Relaxed crystal structures

Th2PON (P3m1), relaxed in HSE06:
{"group": "P3m1", "cell": {"a": 4.017, "c": 6.835}, "sites": [["Th", "1a", 0, 0, 0], ["Th", "1b", "1/3", "2/3", 0.4449], ["P", "1c", "2/3", "1/3", 0.7137], ["O", "1a", 0, 0, 0.3531], ["N", "1b", "1/3", "2/3", 0.1025]]}

Th3N4 (R-3m), relaxed in HSE06:
{"group": "R-3m", "cell": {"a": 3.856, "c": 27.388}, "sites": [["Th", "3a", 0, 0, 0], ["Th", "6c", 0, 0, 0.2217], ["N", "6c", 0, 0, 0.1326], ["N", "6c", 0, 0, 0.377]]}

P3N5 (Imm2), relaxed in HSE06:
{"group": "Imm2", "cell": {"a": 12.925, "b": 2.606, "c": 4.446}, "sites": [["P", "2a", 0, 0, 0.311], ["P", "4c", 0.3172, 0, 0.4703], ["N", "2b", 0, 0.5, 0.5074], ["N", "4c", 0.1039, 0, 0.0892], ["N", "4c", 0.226, 0, 0.7467]]}

ThPN3 (Pm-3m), relaxed in HSE06:
{"group": "Pm-3m", "cell": {"a": 3.665}, "sites": [["Th", "1a", 0, 0, 0], ["P", "1b", 0.5, 0.5, 0.5], ["N", "3c", 0, 0.5, 0.5]]}

PN (Pnma), relaxed in HSE06:
{"group": "Pnma", "cell": {"a": 11.241, "b": 2.685, "c": 4.096}, "sites": [["P", "4c", 0.1667, 0.25, 0.4205], ["N", "4c", 0.2068, 0.75, 0.6536]]}

ThPN (P21/m), relaxed in HSE06:
{"group": "P2_1/m", "cell": {"a": 4.154, "b": 3.902, "c": 7.416, "beta": 85.45}, "sites": [["Th", "2e", 0.2284, 0.25, 0.1573], ["N", "2e", 0.7494, 0.25, 0.0089], ["P", "2e", 0.6686, 0.25, 0.493]]}

ThPN (Cmcm), relaxed in HSE06:
{"group": "Cmcm", "cell": {"a": 4.121, "b": 13.56, "c": 3.962}, "sites": [["Th", "4c", 0, 0.1647, 0.25], ["P", "4c", 0, 0.4595, 0.25], ["N", "4c", 0, 0.7447, 0.25]]}

Th2PON (I-4m2), relaxed in HSE06:
{"group": "I-4m2", "cell": {"a": 3.895, "c": 12.411}, "sites": [["Th", "4e", 0, 0, 0.3528], ["P", "2a", 0, 0, 0], ["N", "2c", 0, 0.5, 0.25], ["O", "2d", 0, 0.5, 0.75]]}

Th2PON (Amm2), relaxed in r2SCAN:
{"group": "Amm2", "cell": {"a": 4.113, "b": 3.944, "c": 12.485}, "sites": [["Th", "2a", 0, 0, 0], ["Th", "2b", 0.5, 0, 0.3016], ["P", "2a", 0, 0, 0.6819], ["O", "2a", 0, 0, 0.4011], ["N", "2b", 0.5, 0, 0.9139]]}

Th2PON (Amm2), relaxed in r2SCAN:
{"group": "Amm2", "cell": {"a": 4.045, "b": 3.984, "c": 12.611}, "sites": [["Th", "2a", 0, 0, 0], ["Th", "2b", 0.5, 0, 0.3023], ["P", "2a", 0, 0, 0.6838], ["N", "2a", 0, 0, 0.4051], ["O", "2b", 0.5, 0, 0.9149]]}

Th2PON (Amm2), relaxed in HSE06:
{"group": "Amm2", "cell": {"a": 4.097, "b": 3.929, "c": 12.439}, "sites": [["Th", "2a", 0, 0, 0], ["Th", "2b", 0.5, 0, 0.3021], ["P", "2a", 0, 0, 0.6821], ["O", "2a", 0, 0, 0.4013], ["N", "2b", 0.5, 0, 0.9142]]}
